Relaxed crystal structures

Ra4HfO6 (R-3c), relaxed in r2SCAN:
{"group": "R-3c", "cell": {"a": 10.648, "c": 13.315}, "sites": [["Ra", "6a", 0, 0, 0.25], ["Ra", "18e", 0.3635, 0, 0.25], ["Hf", "6b", 0, 0, 0], ["O", "36f", 0.0209, 0.1721, 0.407]]}
